Relaxed point defects in Si7C7H4 (Amm2)

Each is one defect in a periodic cell, named by the atoms that it adds and removes. Nearby atoms may have rearranged, and its site needn't be the most stable one. Unless it was free, the lattice is the bulk crystal's, which may come from another functional.

One interstitial H atom (C42H25Si42, charge -1), loosely relaxed in r2SCAN+rVV10:
109
Lattice="-9.2581 0 0 -3.086 0 -8.7399 0 -13.1888 2.185" pbc="T T T"
C -7.714 -0.005 -7.652
C -4.667 -0.046 -7.65
C -10.802 -3.092 -7.645
C -7.715 -3.079 -7.648
C -4.628 -3.093 -7.648
C -10.76 -0.045 -7.649
H -10.798 -5.842 -7.379
H -7.718 -5.827 -7.389
H -4.635 -5.843 -7.378
H -9.263 -7.71 -7.062
H -6.174 -7.709 -7.065
H -3.079 -7.74 -7.038
Si -10.792 -1.546 -6.551
Si -4.637 -1.547 -6.553
Si -3.084 -13.129 -6.51
Si -3.085 -10.185 -6.506
Si -9.252 -10.11 -6.548
Si -6.177 -10.11 -6.55
Si -10.801 -4.605 -6.54
Si -7.717 -4.595 -6.541
Si -4.63 -4.604 -6.54
Si -7.714 -1.534 -6.55
H -3.086 -11.66 -5.461
C -10.762 -10.068 -5.465
C -7.714 -10.117 -5.465
C -4.667 -10.068 -5.466
C -9.258 -4.577 -5.489
C -6.175 -4.577 -5.491
C -3.086 -4.58 -5.49
C -9.254 -1.548 -5.455
C -6.173 -1.549 -5.457
C -3.086 -1.545 -5.464
H -7.718 -7.373 -5.211
H -10.809 -7.332 -5.176
H -4.62 -7.332 -5.184
H -9.254 -5.489 -4.871
H -6.178 -5.489 -4.872
H -3.088 -5.49 -4.87
Si -10.86 -11.654 -4.41
Si -7.715 -11.658 -4.364
Si -4.57 -11.654 -4.412
Si -10.794 -8.582 -4.353
Si -7.716 -8.603 -4.356
Si -4.636 -8.58 -4.357
Si -9.256 -3.075 -4.357
Si -6.175 -3.077 -4.359
Si -3.084 -3.075 -4.363
Si -3.086 -0.005 -4.36
C -9.273 -11.656 -3.292
C -6.155 -11.655 -3.294
C -9.254 -8.612 -3.299
C -6.176 -8.611 -3.303
C -3.088 -8.618 -3.307
C -7.716 -3.084 -3.271
C -4.629 -3.087 -3.28
C -1.543 -3.081 -3.275
C -7.708 -0.011 -3.291
C -4.633 -0.011 -3.278
C -1.542 -0.015 -3.282
C -3.086 -11.657 -3.224
H -7.717 -5.831 -3.012
H -4.635 -5.832 -3.015
H -1.543 -5.83 -3.013
H -9.238 -7.712 -2.664
H -6.193 -7.711 -2.668
H -3.087 -7.711 -2.679
Si -9.26 -13.184 -2.192
Si -6.167 -13.185 -2.196
Si -9.26 -10.129 -2.186
Si -6.168 -10.127 -2.189
Si -3.085 -10.119 -2.17
Si -7.717 -4.598 -2.166
Si -4.631 -4.599 -2.171
Si -1.542 -4.596 -2.169
Si -7.722 -1.53 -2.175
Si -4.631 -1.541 -2.186
Si -1.532 -1.533 -2.172
C -7.71 -10.116 -1.106
C -4.633 -10.113 -1.094
C -1.543 -10.109 -1.097
C -9.26 -4.575 -1.117
C -6.172 -4.578 -1.119
C -3.088 -4.578 -1.122
C -9.255 -1.524 -1.076
C -6.169 -1.546 -1.096
C -3.089 -1.547 -1.098
H -4.63 -7.368 -0.857
H -7.724 -7.377 -0.831
H -1.536 -7.373 -0.828
H -9.262 -5.485 -0.497
H -6.172 -5.488 -0.499
H -3.086 -5.489 -0.502
Si -7.715 -11.66 -0.015
Si -4.63 -11.657 0.002
Si -1.54 -11.658 -0.011
Si -7.725 -8.612 0.017
Si -4.633 -8.595 0
Si -1.53 -8.607 0.024
Si -9.257 -3.064 0.007
Si -6.174 -3.073 0.008
Si -3.084 -3.074 0.006
Si -6.166 -0.009 0.001
Si -3.09 -0.01 0
C -9.255 -11.659 1.036
C -3.092 -8.616 1.049
C -6.174 -11.655 1.091
C -3.084 -11.656 1.09
C -9.255 -8.651 1.079
C -6.17 -8.616 1.052

Si in place of one C atom (C41H24Si43, charge +2), loosely relaxed in r2SCAN+rVV10:
108
Lattice="-9.2581 0 0 -3.086 0 -8.7399 0 -13.1888 2.185" pbc="T T T"
Si -12.341 -0.016 -8.734
Si -6.169 -0.018 -8.735
C -7.706 -3.091 -7.653
C -10.787 -0.021 -7.658
C -10.792 -3.09 -7.645
C -4.624 -3.081 -7.65
C -7.709 -0.009 -7.649
H -10.804 -5.848 -7.38
H -7.709 -5.845 -7.383
H -4.628 -5.834 -7.386
H -9.252 -7.703 -7.059
H -6.212 -7.695 -7.096
H -3.078 -7.69 -7.043
Si -9.243 -10.129 -6.575
Si -6.204 -10.123 -6.579
Si -3.115 -10.117 -6.55
Si -7.706 -1.555 -6.552
Si -4.629 -1.544 -6.55
Si -10.794 -4.608 -6.54
Si -7.709 -4.607 -6.54
Si -4.63 -4.598 -6.54
Si -10.787 -1.563 -6.548
C -4.624 -13.179 -5.46
C -10.814 -10.154 -5.473
C -7.737 -10.119 -5.466
C -4.656 -10.088 -5.462
H -5.138 -7.336 -5.479
C -9.254 -4.587 -5.49
C -6.17 -4.575 -5.489
C -3.083 -4.578 -5.491
C -9.248 -1.548 -5.462
C -6.167 -1.538 -5.461
C -3.078 -1.542 -5.469
H -7.823 -7.365 -5.204
H -9.243 -5.488 -4.854
H -6.179 -5.474 -4.853
H -3.098 -5.475 -4.848
Si -4.96 -8.484 -4.562
H -2.235 -7.494 -4.479
Si -10.784 -11.732 -4.357
Si -7.712 -11.676 -4.37
Si -4.647 -11.651 -4.366
Si -7.782 -8.603 -4.377
Si -9.246 -3.086 -4.362
Si -6.168 -3.077 -4.364
Si -3.078 -3.079 -4.361
Si -9.247 -0.031 -4.359
Si -6.173 -0.014 -4.369
Si -3.08 -0.036 -4.359
Si -10.725 -8.917 -4.194
C -9.25 -11.668 -3.27
C -6.175 -11.653 -3.277
C -3.077 -11.663 -3.293
C -6.294 -8.609 -3.301
C -7.708 -3.087 -3.276
C -4.622 -3.076 -3.282
C -1.534 -3.068 -3.281
C -7.71 -0.007 -3.271
C -4.624 -0.001 -3.284
C -1.536 -0.003 -3.274
C -9.254 -8.636 -3.246
Si -3.25 -7.91 -3.195
H -7.725 -5.843 -3.006
H -4.675 -5.809 -3.05
H -1.428 -5.777 -3.041
H -9.312 -7.713 -2.651
H -6.301 -7.68 -2.708
Si -6.189 -10.122 -2.203
H -2.752 -6.934 -2.24
Si -7.708 -4.603 -2.165
Si -4.632 -4.583 -2.171
Si -1.509 -4.568 -2.165
Si -7.709 -1.553 -2.176
Si -4.623 -1.547 -2.177
Si -1.535 -1.547 -2.173
Si -9.219 -10.178 -2.129
Si -3.023 -10.25 -2.109
C -7.694 -10.121 -1.073
C -4.618 -10.076 -1.149
C -1.508 -10.118 -1.063
C -9.242 -4.569 -1.108
C -6.164 -4.584 -1.12
C -3.074 -4.596 -1.142
C -9.251 -1.539 -1.086
C -6.164 -1.546 -1.092
C -3.079 -1.542 -1.091
H -7.726 -7.368 -0.835
H -1.455 -7.353 -0.795
H -4.711 -7.329 -0.835
H -9.256 -5.478 -0.486
H -6.156 -5.491 -0.494
H -3.076 -5.484 -0.488
Si -7.711 -11.672 0.011
Si -4.617 -11.675 -0.006
Si -1.531 -11.686 0.029
Si -7.72 -8.591 0.021
Si -4.644 -8.584 0.008
Si -1.527 -8.583 0.039
Si -9.247 -3.077 0.015
Si -6.163 -3.086 0.008
Si -3.077 -3.086 0.003
Si -6.155 -0.024 -0.005
C -3.103 -8.611 1.034
C -9.252 -11.651 1.112
C -3.087 -11.657 1.089
C -6.165 -11.65 1.085
C -9.25 -8.614 1.093
C -6.177 -8.621 1.067

Si in place of one C atom (C41H24Si43, charge +4), loosely relaxed in r2SCAN+rVV10:
108
Lattice="-9.2581 0 0 -3.086 0 -8.7399 0 -13.1888 2.185" pbc="T T T"
Si -9.269 -0.028 -8.732
Si -6.18 -0.017 -8.723
Si -3.097 -0.02 -8.734
C -10.8 -3.099 -7.654
C -7.714 -3.093 -7.65
C -10.809 -0.006 -7.65
C -7.726 -0.01 -7.65
C -4.623 -3.087 -7.646
C -4.637 0.001 -7.643
H -10.808 -5.858 -7.383
H -7.716 -5.845 -7.401
H -4.629 -5.842 -7.393
H -9.204 -7.661 -7.115
H -6.244 -7.659 -7.09
H -3.078 -7.681 -7.05
Si -9.248 -10.137 -6.595
Si -6.194 -10.117 -6.56
Si -3.104 -10.115 -6.562
Si -10.795 -1.559 -6.554
Si -10.798 -4.616 -6.541
Si -7.718 -4.613 -6.538
Si -4.632 -4.61 -6.541
Si -7.721 -1.556 -6.546
Si -4.637 -1.551 -6.549
C -10.82 -10.123 -5.48
C -7.743 -10.111 -5.485
C -9.259 -4.594 -5.49
C -6.173 -4.599 -5.489
C -3.087 -4.584 -5.495
C -6.175 -1.553 -5.46
C -9.262 -1.545 -5.463
C -3.087 -1.546 -5.472
C -4.634 -10.089 -5.438
H -4.72 -7.325 -5.262
H -7.787 -7.352 -5.229
H -11.245 -7.341 -4.981
H -9.248 -5.495 -4.853
H -6.192 -5.503 -4.855
H -3.083 -5.483 -4.857
Si -10.655 -8.62 -4.516
Si -10.783 -11.689 -4.369
Si -7.731 -11.679 -4.377
Si -4.665 -11.673 -4.366
Si -7.787 -8.597 -4.409
Si -4.821 -8.555 -4.421
Si -9.254 -3.088 -4.369
Si -6.192 -3.097 -4.372
Si -3.065 -3.088 -4.371
Si -3.085 -0.056 -4.352
Si -9.26 -0.023 -4.37
Si -6.196 -0.031 -4.372
C -9.266 -11.652 -3.28
C -6.192 -11.666 -3.283
C -3.092 -11.646 -3.307
C -9.346 -8.587 -3.292
C -6.301 -8.613 -3.291
C -7.716 -3.097 -3.276
C -4.625 -3.109 -3.291
C -1.54 -3.072 -3.28
C -7.727 -0.009 -3.276
C -4.637 -0.025 -3.288
H -1.546 -5.784 -3.054
H -4.347 -6.064 -2.999
H -7.724 -5.858 -3.024
H -6.397 -7.698 -2.684
H -9.318 -7.646 -2.722
Si -3.767 -7.436 -2.58
Si -6.243 -10.159 -2.199
Si -9.271 -10.141 -2.187
Si -7.727 -4.619 -2.182
Si -1.513 -4.571 -2.172
Si -7.726 -1.557 -2.182
Si -4.633 -1.545 -2.158
Si -1.538 -1.546 -2.175
Si -3.085 -10.383 -2.018
H -2.439 -7.294 -1.983
Si -4.609 -4.417 -2.029
H -4.636 -7.527 -1.248
C -1.548 -13.183 -1.093
C -7.747 -10.108 -1.096
C -4.66 -10.146 -1.124
C -1.55 -10.072 -1.093
C -9.249 -4.589 -1.115
C -6.169 -4.628 -1.127
C -3.056 -4.584 -1.103
C -6.178 -1.55 -1.095
C -9.261 -1.541 -1.089
C -3.086 -1.535 -1.091
H -7.774 -7.349 -0.858
H -1.347 -7.313 -0.753
H -9.263 -5.494 -0.486
H -6.152 -5.499 -0.452
H -3.068 -5.449 -0.42
Si -7.745 -11.67 -0.008
Si -4.649 -11.73 0.033
Si -1.548 -11.689 0.032
Si -7.747 -8.576 -0.011
Si -1.497 -8.558 0.045
Si -9.255 -3.083 0.006
Si -6.173 -3.072 0.022
Si -3.074 -3.05 0.035
Si -4.624 -8.741 0.057
C -6.17 -8.577 1.013
C -3.089 -8.567 1.028
C -6.2 -11.662 1.082
C -9.273 -11.646 1.104
C -3.096 -11.65 1.098
C -9.241 -8.613 1.101

Si in place of one C atom (C41H24Si43, charge +6), loosely relaxed in r2SCAN+rVV10:
108
Lattice="-9.2581 0 0 -3.086 0 -8.7399 0 -13.1888 2.185" pbc="T T T"
C -10.801 -3.105 -7.671
C -7.712 -3.112 -7.663
C -4.63 -3.111 -7.665
C -7.693 -0.012 -7.637
C -4.646 -0.012 -7.638
H -10.802 -5.851 -7.445
H -7.716 -5.87 -7.423
H -4.631 -5.867 -7.424
H -9.229 -7.61 -7.068
H -6.172 -7.649 -7.065
H -3.114 -7.608 -7.078
Si -8.996 -9.976 -6.663
Si -3.344 -9.971 -6.673
Si -6.169 -10.066 -6.559
Si -7.706 -4.65 -6.557
Si -4.638 -4.648 -6.556
Si -7.696 -1.595 -6.554
Si -4.643 -1.594 -6.551
Si -10.801 -11.503 -6.465
Si -10.8 -4.656 -6.55
Si -10.802 -1.671 -6.498
C -10.801 -13.133 -5.511
C -9.254 -4.61 -5.513
C -6.172 -4.609 -5.504
C -3.089 -4.609 -5.516
C -9.256 -1.553 -5.473
C -6.168 -1.559 -5.464
C -3.086 -1.547 -5.464
C -7.71 -10.07 -5.411
C -4.625 -10.068 -5.415
H -7.756 -7.318 -5.263
H -4.569 -7.317 -5.259
H -10.825 -7.325 -5.177
H -9.228 -5.513 -4.88
H -6.171 -5.513 -4.87
H -3.117 -5.508 -4.878
Si -7.697 -11.661 -4.368
Si -4.642 -11.661 -4.369
Si -9.242 -3.137 -4.373
Si -6.17 -3.12 -4.376
Si -3.101 -3.137 -4.373
Si -9.247 -0.056 -4.356
Si -6.162 -0.022 -4.404
Si -7.725 -8.48 -4.339
Si -4.614 -8.481 -4.337
Si -3.1 -0.044 -4.34
Si -10.804 -11.863 -4.089
Si -10.808 -7.667 -3.728
C -9.233 -11.621 -3.26
C -6.169 -11.639 -3.286
C -3.114 -11.618 -3.256
C -6.169 -8.555 -3.316
C -7.714 -3.103 -3.288
C -4.629 -3.104 -3.29
C -1.544 -3.145 -3.296
C -7.704 -0.022 -3.296
C -1.532 -0.021 -3.272
C -9.215 -8.461 -3.186
C -3.137 -8.467 -3.167
H -1.551 -6.175 -3.065
H -7.707 -5.861 -3.072
H -4.638 -5.861 -3.067
H -6.167 -7.657 -2.671
H -8.851 -7.735 -2.429
H -3.509 -7.733 -2.422
Si -6.161 -10.073 -2.221
Si -3.08 -10.056 -2.164
Si -9.276 -10.046 -2.184
Si -7.7 -4.648 -2.2
Si -4.643 -4.645 -2.198
Si -7.709 -1.589 -2.197
Si -4.619 -1.59 -2.197
Si -1.558 -1.596 -2.188
Si -1.547 -4.573 -2.115
C -4.648 -13.186 -1.08
C -7.713 -10.058 -1.126
C -4.64 -10.08 -1.089
C -1.536 -10.096 -1.076
C -9.254 -4.654 -1.149
C -6.173 -4.622 -1.139
C -3.092 -4.645 -1.146
C -9.258 -1.588 -1.114
C -6.168 -1.581 -1.111
C -3.086 -1.561 -1.101
H -7.682 -7.306 -0.862
H -1.547 -7.329 -0.9
H -4.665 -7.292 -0.848
H -9.261 -5.539 -0.492
H -6.172 -5.53 -0.513
H -3.087 -5.523 -0.48
Si -7.711 -11.634 -0.195
Si -4.573 -11.639 -0.055
Si -1.597 -11.654 -0.043
Si -7.706 -8.525 -0.021
Si -4.612 -8.521 -0.02
Si -1.573 -8.527 -0.024
Si -9.266 -3.142 0.003
Si -6.159 -3.146 -0.004
Si -3.088 -3.116 0
Si -0.121 -0.151 -0.007
Si -6.046 -0.147 -0.007
Si -3.085 -0.036 -0.01
C -9.248 -8.517 1.037
C -9.208 -11.635 1.117
C -6.216 -11.629 1.121
C -3.086 -11.636 1.114
C -3.088 -8.568 1.062
C -6.185 -8.525 1.057

Si in place of one C atom (C41H24Si43, charge +3, atomic moments summing to 0.5 μB), loosely relaxed in r2SCAN+rVV10:
108
Lattice="-9.2581 0 0 -3.086 0 -8.7399 0 -13.1888 2.185" pbc="T T T"
Si -6.171 -0.011 -8.728
Si -3.086 -0.017 -8.735
C -10.783 -3.098 -7.655
C -7.699 -3.091 -7.653
C -10.792 -0.022 -7.658
C -7.714 -0.009 -7.652
C -4.611 -3.081 -7.647
H -10.793 -5.857 -7.383
H -7.702 -5.842 -7.4
H -4.618 -5.835 -7.394
H -9.198 -7.67 -7.11
H -6.247 -7.666 -7.103
H -3.067 -7.688 -7.041
Si -9.26 -10.13 -6.58
Si -6.204 -10.114 -6.555
Si -10.783 -1.562 -6.555
Si -3.102 -10.115 -6.545
Si -10.783 -4.614 -6.545
Si -7.704 -4.608 -6.541
Si -4.618 -4.603 -6.542
Si -7.708 -1.552 -6.549
Si -4.623 -1.545 -6.548
C -4.627 -13.182 -5.46
C -10.82 -10.139 -5.472
C -7.753 -10.111 -5.48
C -9.246 -4.591 -5.493
C -6.16 -4.592 -5.491
C -3.072 -4.584 -5.497
C -9.247 -1.546 -5.464
C -6.163 -1.549 -5.46
C -3.073 -1.548 -5.471
C -4.642 -10.066 -5.428
H -4.914 -7.322 -5.339
H -7.853 -7.362 -5.212
H -9.237 -5.497 -4.863
H -6.181 -5.497 -4.859
H -3.062 -5.492 -4.871
H -2.242 -7.493 -4.673
Si -10.784 -11.71 -4.379
Si -7.728 -11.676 -4.376
Si -4.651 -11.663 -4.363
Si -7.852 -8.605 -4.388
Si -4.907 -8.511 -4.437
Si -9.241 -3.085 -4.371
Si -6.175 -3.091 -4.372
Si -3.054 -3.086 -4.373
Si -9.252 -0.022 -4.368
Si -6.182 -0.025 -4.371
Si -3.075 -0.042 -4.36
Si -10.85 -8.775 -4.267
C -9.261 -11.662 -3.279
C -6.186 -11.667 -3.285
C -3.08 -11.675 -3.307
C -9.352 -8.621 -3.261
C -6.356 -8.623 -3.295
C -7.702 -3.094 -3.278
C -4.611 -3.106 -3.291
C -1.526 -3.062 -3.284
C -7.716 -0.009 -3.274
C -4.624 -0.02 -3.289
H -1.468 -5.752 -3.07
H -4.451 -5.972 -2.959
H -7.712 -5.852 -3.018
H -9.349 -7.699 -2.66
H -6.441 -7.717 -2.672
Si -3.802 -7.416 -2.677
Si -9.255 -10.158 -2.161
Si -6.232 -10.155 -2.204
H -2.448 -7.158 -2.192
Si -7.708 -4.612 -2.179
Si -1.49 -4.557 -2.175
Si -7.712 -1.554 -2.183
Si -4.619 -1.545 -2.166
Si -1.528 -1.538 -2.179
Si -3.031 -10.265 -2.132
Si -4.592 -4.467 -2.065
H -4.56 -7.508 -1.266
C -4.633 -10.132 -1.16
C -1.54 -13.183 -1.092
C -7.727 -10.122 -1.085
C -1.529 -10.104 -1.071
C -9.23 -4.577 -1.112
C -6.151 -4.618 -1.126
C -3.037 -4.579 -1.112
C -6.163 -1.55 -1.099
C -9.25 -1.539 -1.09
C -3.074 -1.534 -1.093
H -7.774 -7.364 -0.859
H -1.404 -7.336 -0.771
H -9.252 -5.487 -0.491
H -6.146 -5.499 -0.465
H -3.036 -5.454 -0.441
Si -7.732 -11.671 0.004
Si -4.63 -11.706 0.009
Si -1.541 -11.679 0.028
Si -4.62 -8.743 0.035
Si -7.741 -8.587 -0.005
Si -1.499 -8.577 0.038
Si -9.24 -3.077 0.008
Si -6.156 -3.074 0.015
Si -3.061 -3.054 0.025
Si -6.166 -0.024 -0.001
C -6.164 -8.58 1.01
C -3.093 -8.578 1.024
C -6.183 -11.655 1.079
C -9.267 -11.649 1.112
C -3.09 -11.646 1.098
C -9.241 -8.615 1.101

Si in place of one C atom (C41H24Si43, charge +5, atomic moments summing to 0.4 μB), loosely relaxed in r2SCAN+rVV10:
108
Lattice="-9.2581 0 0 -3.086 0 -8.7399 0 -13.1888 2.185" pbc="T T T"
C -10.802 -3.094 -7.678
C -7.714 -3.107 -7.671
C -4.63 -3.107 -7.674
C -7.701 -0.007 -7.641
C -4.643 -0.007 -7.648
H -10.805 -5.837 -7.452
H -7.717 -5.863 -7.425
H -4.633 -5.86 -7.43
H -6.173 -7.658 -7.06
H -3.112 -7.631 -7.077
H -9.245 -7.64 -7.035
Si -3.304 -9.995 -6.657
Si -9.004 -10.013 -6.588
Si -10.802 -4.64 -6.56
Si -7.707 -4.64 -6.564
Si -4.639 -4.64 -6.564
Si -7.699 -1.585 -6.561
Si -4.644 -1.583 -6.565
Si -6.158 -10.071 -6.549
Si -10.809 -1.637 -6.52
Si -10.817 -11.406 -6.401
C -10.814 -13.12 -5.52
C -9.257 -4.602 -5.522
C -6.172 -4.605 -5.51
C -3.091 -4.6 -5.524
C -9.261 -1.55 -5.484
C -6.168 -1.557 -5.472
C -3.091 -1.541 -5.478
C -7.668 -10.075 -5.398
C -4.637 -10.072 -5.428
H -10.817 -7.328 -5.167
H -7.747 -7.326 -5.244
H -4.574 -7.325 -5.248
H -9.235 -5.507 -4.892
H -6.17 -5.51 -4.88
H -3.113 -5.501 -4.889
Si -7.683 -11.659 -4.357
Si -4.63 -11.651 -4.376
Si -9.245 -3.127 -4.383
Si -6.172 -3.113 -4.384
Si -3.103 -3.124 -4.386
Si -9.243 -0.056 -4.354
Si -6.157 -0.023 -4.401
Si -3.094 -0.034 -4.357
Si -7.713 -8.498 -4.327
Si -4.611 -8.505 -4.342
Si -10.761 -11.819 -4.106
Si -10.805 -7.68 -3.721
C -6.153 -11.647 -3.279
C -3.093 -11.608 -3.267
C -6.16 -8.562 -3.305
C -7.716 -3.102 -3.296
C -4.63 -3.098 -3.298
C -1.547 -3.144 -3.306
C -7.699 -0.037 -3.299
C -1.541 -0.024 -3.286
C -9.207 -11.635 -3.231
C -9.21 -8.469 -3.178
C -3.138 -8.47 -3.165
H -1.548 -6.173 -3.063
H -7.705 -5.861 -3.071
H -4.641 -5.853 -3.073
H -6.151 -7.668 -2.658
H -8.841 -7.748 -2.418
H -3.52 -7.739 -2.423
Si -9.266 -10.057 -2.169
Si -6.16 -10.083 -2.21
Si -3.08 -10.059 -2.157
Si -7.702 -4.642 -2.206
Si -4.644 -4.636 -2.206
Si -7.706 -1.587 -2.2
Si -4.62 -1.579 -2.203
Si -1.559 -1.588 -2.199
Si -1.548 -4.572 -2.126
C -9.256 -4.652 -1.156
C -3.093 -4.637 -1.153
C -4.641 -13.181 -1.084
C -7.708 -10.075 -1.112
C -4.641 -10.084 -1.083
C -1.538 -10.101 -1.08
C -6.174 -4.614 -1.145
C -9.261 -1.59 -1.124
C -6.167 -1.575 -1.112
C -3.087 -1.557 -1.107
H -1.587 -7.343 -0.916
H -7.648 -7.332 -0.835
H -4.696 -7.311 -0.818
H -9.266 -5.541 -0.505
H -6.171 -5.522 -0.52
H -3.09 -5.518 -0.493
Si -7.722 -11.656 -0.171
Si -1.587 -11.662 -0.04
Si -4.588 -11.636 -0.042
Si -7.705 -8.554 0.007
Si -4.628 -8.543 0.009
Si -1.578 -8.534 -0.023
Si -9.266 -3.133 -0.008
Si -6.162 -3.133 -0.012
Si -3.088 -3.106 -0.007
Si -6.07 -0.119 -0.015
Si -0.116 -0.129 -0.032
Si -3.089 -0.027 -0.012
C -9.273 -8.525 1.019
C -9.234 -11.68 1.071
C -6.232 -11.64 1.122
C -3.091 -11.638 1.109
C -6.19 -8.561 1.1
C -3.093 -8.576 1.066

Si in place of one H atom (C42H23Si43, charge +3), loosely relaxed in r2SCAN+rVV10:
108
Lattice="-9.2581 0 0 -3.086 0 -8.7399 0 -13.1888 2.185" pbc="T T T"
C -10.802 -3.092 -7.654
C -10.804 -0.001 -7.651
C -7.729 -3.068 -7.633
C -4.625 -3.066 -7.638
H -10.809 -5.846 -7.403
H -7.711 -5.824 -7.414
H -4.646 -5.822 -7.415
H -9.226 -7.664 -7.082
H -3.125 -7.661 -7.084
H -6.184 -7.697 -7.041
Si -9.262 -13.187 -6.55
Si -3.087 -13.186 -6.551
Si -9.256 -10.109 -6.566
Si -3.091 -10.108 -6.569
Si -6.176 -13.176 -6.542
Si -6.179 -10.139 -6.528
Si -10.802 -4.616 -6.549
Si -7.721 -4.603 -6.54
Si -4.637 -4.599 -6.546
Si -10.801 -1.538 -6.547
Si -7.726 -1.528 -6.535
Si -4.627 -1.528 -6.538
C -7.72 -13.185 -5.461
C -4.63 -13.185 -5.463
C -10.808 -10.08 -5.488
C -7.725 -10.097 -5.474
C -4.626 -10.098 -5.475
C -9.266 -4.592 -5.492
C -6.176 -4.585 -5.493
C -3.091 -4.587 -5.501
C -6.173 -1.543 -5.453
C -3.085 -1.547 -5.453
C -9.267 -1.546 -5.449
H -10.846 -7.328 -5.2
H -7.719 -7.346 -5.225
H -4.599 -7.339 -5.204
H -9.258 -5.505 -4.871
H -6.181 -5.499 -4.874
H -3.095 -5.505 -4.89
Si -10.8 -11.652 -4.38
Si -7.722 -11.651 -4.369
Si -4.633 -11.655 -4.371
Si -10.79 -8.576 -4.382
Si -7.721 -8.574 -4.371
Si -4.648 -8.584 -4.377
Si -9.251 -3.092 -4.368
Si -6.189 -3.086 -4.369
Si -3.087 -3.09 -4.379
Si -9.259 -0.001 -4.372
Si -6.181 0 -4.373
Si -3.084 -0.007 -4.376
C -9.264 -11.644 -3.284
C -6.174 -11.646 -3.285
C -3.086 -11.65 -3.291
C -9.267 -8.598 -3.312
C -6.174 -8.601 -3.311
C -3.089 -8.578 -3.286
C -7.72 -3.094 -3.27
C -4.627 -3.111 -3.278
C -1.553 -3.116 -3.273
C -7.719 0.001 -3.28
C -4.629 -0.006 -3.289
C -1.546 -0.005 -3.285
H -7.721 -5.857 -3.038
H -4.227 -6.031 -2.799
H -1.954 -6.042 -2.789
H -9.236 -7.688 -2.687
H -6.209 -7.69 -2.687
Si -9.25 -10.114 -2.196
Si -6.191 -10.117 -2.196
Si -3.087 -10.146 -2.192
Si -3.09 -7.095 -2.244
Si -7.72 -4.625 -2.194
Si -7.719 -1.539 -2.185
Si -4.632 -1.522 -2.169
Si -1.545 -1.521 -2.168
Si -4.616 -4.469 -2.053
Si -1.563 -4.473 -2.049
C -7.72 -10.1 -1.102
C -4.631 -10.114 -1.113
C -1.551 -10.114 -1.11
C -9.261 -4.622 -1.119
C -6.176 -4.621 -1.123
C -9.262 -1.541 -1.093
C -6.174 -1.54 -1.095
C -3.089 -1.517 -1.088
H -4.201 -7.374 -1.04
H -1.967 -7.381 -1.034
C -3.091 -4.516 -1.033
H -7.72 -7.335 -0.898
H -9.265 -5.498 -0.452
H -6.17 -5.497 -0.455
H -3.095 -5.354 -0.315
Si -7.719 -11.65 -0.006
Si -4.635 -11.677 0.009
Si -1.543 -11.676 0.011
Si -7.721 -8.558 -0.042
Si -9.257 -3.059 0.019
Si -6.176 -3.059 0.017
Si -4.618 -8.709 0.056
Si -1.566 -8.705 0.055
Si -3.092 -2.989 0.072
C -9.271 -8.556 1.014
C -6.17 -8.558 1.014
C -9.261 -11.642 1.087
C -6.175 -11.643 1.086
C -3.088 -11.643 1.091
C -3.092 -8.596 1.064
